Relaxed structures from a DFT study of Ag at the Σ3 (112)[1-10] symmetric tilt grain boundary in fcc Cu

They can include metastable forms and reference structures, such as a clean host or a free molecule. Learned potentials proposed many of the starting structures, and made any amorphous part.

A slab (Cu232), relaxed in r2SCAN with the first 20 atoms held:
232
Lattice="5.0567 6.1932 0 -5.0567 6.1932 0 0 0 54.39" pbc="T T F"
Cu -2.526 3.67 26.237
Cu 0.003 3.67 26.237
Cu 2.531 3.67 26.237
Cu 0.003 9.863 26.237
Cu -3.79 5.796 26.675
Cu -1.262 5.796 26.675
Cu 1.267 5.796 26.675
Cu 3.795 5.796 26.675
Cu -1.262 1.969 27.656
Cu 1.267 1.969 27.656
Cu -1.262 8.162 27.656
Cu 1.267 8.162 27.656
Cu 0.003 0.103 28.703
Cu -1.262 4.193 28.675
Cu 1.267 4.193 28.675
Cu -2.526 6.297 28.703
Cu 0.003 6.297 28.703
Cu 2.531 6.297 28.703
Cu -1.262 10.386 28.675
Cu 1.267 10.386 28.675
Cu -1.277 3.774 6.473
Cu 1.251 3.774 6.473
Cu -1.278 9.968 6.473
Cu 1.251 9.967 6.473
Cu -2.542 5.801 7.101
Cu -0.013 5.801 7.101
Cu 2.515 5.801 7.101
Cu -0.013 11.994 7.101
Cu -1.278 1.651 7.756
Cu 1.25 1.651 7.756
Cu -1.278 7.845 7.756
Cu 1.25 7.845 7.756
Cu -2.542 3.703 8.556
Cu -0.014 3.703 8.556
Cu 2.514 3.703 8.556
Cu -0.014 9.897 8.556
Cu -3.806 5.804 9.268
Cu -1.278 5.804 9.268
Cu 1.25 5.804 9.268
Cu 3.779 5.804 9.268
Cu -0.013 1.667 9.987
Cu -2.541 7.86 9.987
Cu -0.013 7.86 9.987
Cu 2.516 7.86 9.987
Cu -1.276 3.736 10.725
Cu 1.252 3.736 10.725
Cu -1.276 9.929 10.725
Cu 1.252 9.929 10.725
Cu -2.539 5.8 11.455
Cu -0.011 5.8 11.455
Cu 2.518 5.8 11.455
Cu -0.011 11.993 11.455
Cu -1.274 1.67 12.18
Cu 1.254 1.67 12.18
Cu -1.274 7.863 12.18
Cu 1.254 7.863 12.18
Cu -2.539 3.733 12.914
Cu -0.01 3.733 12.914
Cu 2.518 3.733 12.914
Cu -0.01 9.927 12.914
Cu -3.802 5.798 13.646
Cu -1.274 5.798 13.646
Cu 1.255 5.798 13.646
Cu 3.783 5.798 13.646
Cu -0.008 1.668 14.372
Cu -2.537 7.861 14.372
Cu -0.008 7.861 14.372
Cu 2.52 7.861 14.372
Cu -1.271 3.73 15.103
Cu 1.257 3.73 15.103
Cu -1.271 9.924 15.103
Cu 1.257 9.924 15.103
Cu -2.535 5.793 15.834
Cu -0.006 5.793 15.834
Cu 2.522 5.793 15.834
Cu -0.006 11.986 15.834
Cu -1.27 1.664 16.561
Cu 1.258 1.664 16.561
Cu -1.27 7.857 16.561
Cu 1.258 7.857 16.561
Cu -2.534 3.727 17.297
Cu -0.006 3.727 17.297
Cu 2.523 3.726 17.297
Cu -0.006 9.92 17.297
Cu -3.797 5.788 18.024
Cu -1.268 5.788 18.024
Cu 1.26 5.788 18.024
Cu 3.788 5.788 18.024
Cu -0.003 1.66 18.746
Cu -2.531 7.853 18.746
Cu -0.003 7.853 18.746
Cu 2.525 7.853 18.746
Cu -1.267 3.723 19.496
Cu 1.262 3.723 19.496
Cu -1.267 9.916 19.496
Cu 1.262 9.916 19.496
Cu -2.53 5.783 20.211
Cu -0.002 5.784 20.211
Cu 2.526 5.783 20.211
Cu -0.002 11.977 20.211
Cu -1.266 1.656 20.929
Cu 1.263 1.656 20.929
Cu -1.266 7.849 20.929
Cu 1.263 7.849 20.929
Cu -2.529 3.717 21.702
Cu -0.001 3.717 21.703
Cu 2.528 3.717 21.702
Cu -0.001 9.911 21.702
Cu -3.792 5.774 22.392
Cu -1.264 5.774 22.392
Cu 1.264 5.774 22.392
Cu 3.793 5.774 22.392
Cu 0.001 1.652 23.105
Cu -2.527 7.846 23.105
Cu 0.001 7.846 23.105
Cu 2.529 7.846 23.105
Cu -1.263 3.711 23.931
Cu 1.266 3.711 23.931
Cu -1.263 9.905 23.931
Cu 1.266 9.904 23.931
Cu -2.526 5.763 24.555
Cu 0.002 5.763 24.555
Cu 2.531 5.763 24.555
Cu 0.002 11.956 24.555
Cu -1.261 1.648 25.266
Cu 1.267 1.648 25.266
Cu -1.261 7.841 25.266
Cu 1.267 7.841 25.266
Cu 0.004 2.363 29.819
Cu -2.524 8.556 29.819
Cu 0.004 8.556 29.819
Cu 2.532 8.556 29.819
Cu -3.788 6.605 30.742
Cu -1.26 6.605 30.742
Cu 1.268 6.605 30.742
Cu 3.797 6.604 30.742
Cu -2.523 4.521 31.041
Cu 0.005 4.521 31.041
Cu 2.534 4.521 31.042
Cu 0.005 10.714 31.041
Cu -1.259 2.551 32.006
Cu 1.269 2.551 32.006
Cu -1.259 8.744 32.006
Cu 1.269 8.744 32.006
Cu 0.004 0.495 32.82
Cu -2.524 6.688 32.82
Cu 0.004 6.689 32.82
Cu 2.533 6.688 32.82
Cu -1.261 4.625 33.359
Cu 1.267 4.625 33.359
Cu -1.261 10.818 33.359
Cu 1.267 10.818 33.359
Cu 0.003 2.588 34.194
Cu -2.525 8.781 34.194
Cu 0.003 8.781 34.194
Cu 2.531 8.781 34.194
Cu -3.79 6.71 34.95
Cu -1.262 6.71 34.95
Cu 1.266 6.71 34.95
Cu 3.795 6.71 34.95
Cu -2.527 4.649 35.603
Cu 0.001 4.649 35.603
Cu 2.529 4.649 35.603
Cu 0.001 10.842 35.603
Cu -1.264 2.594 36.38
Cu 1.265 2.594 36.38
Cu -1.264 8.787 36.38
Cu 1.265 8.787 36.38
Cu -0.001 0.526 37.117
Cu -2.529 6.719 37.117
Cu -0.001 6.719 37.117
Cu 2.527 6.719 37.117
Cu -3.795 4.658 37.816
Cu -1.266 4.658 37.816
Cu 1.262 4.658 37.816
Cu 3.791 4.658 37.816
Cu -0.002 2.598 38.566
Cu -2.53 8.791 38.566
Cu -0.002 8.791 38.566
Cu 2.527 8.791 38.566
Cu -3.795 6.726 39.299
Cu -1.267 6.726 39.299
Cu 1.261 6.726 39.299
Cu 3.79 6.726 39.299
Cu -2.532 4.663 40.016
Cu -0.004 4.663 40.016
Cu 2.524 4.663 40.016
Cu -0.004 10.857 40.016
Cu -1.269 2.602 40.752
Cu 1.259 2.602 40.752
Cu -1.269 8.796 40.752
Cu 1.259 8.796 40.752
Cu -0.006 0.536 41.484
Cu -2.534 6.73 41.484
Cu -0.006 6.73 41.484
Cu 2.522 6.73 41.484
Cu -3.798 4.667 42.213
Cu -1.27 4.667 42.214
Cu 1.258 4.667 42.213
Cu 3.787 4.667 42.213
Cu -0.006 2.605 42.941
Cu -2.534 8.798 42.941
Cu -0.006 8.798 42.941
Cu 2.522 8.798 42.941
Cu -3.8 6.733 43.672
Cu -1.272 6.733 43.673
Cu 1.256 6.733 43.672
Cu 3.785 6.733 43.671
Cu -2.537 4.665 44.41
Cu -0.008 4.665 44.41
Cu 2.52 4.664 44.409
Cu -0.009 10.857 44.409
Cu -1.274 2.608 45.128
Cu 1.255 2.608 45.128
Cu -1.274 8.8 45.129
Cu 1.254 8.801 45.128
Cu -0.009 0.507 45.841
Cu -2.538 6.701 45.843
Cu -0.01 6.701 45.843
Cu 2.519 6.701 45.841
Cu -1.274 4.65 46.641
Cu 1.254 4.649 46.642
Cu 3.783 4.648 46.641
Cu 1.254 10.842 46.642
Cu -0.009 2.606 47.296
Cu -2.537 8.798 47.296
Cu -0.01 8.797 47.296
Cu 2.519 8.799 47.296
Cu -3.802 6.773 47.925
Cu -1.273 6.771 47.927
Cu 1.256 6.773 47.925
Cu 3.783 6.772 47.925
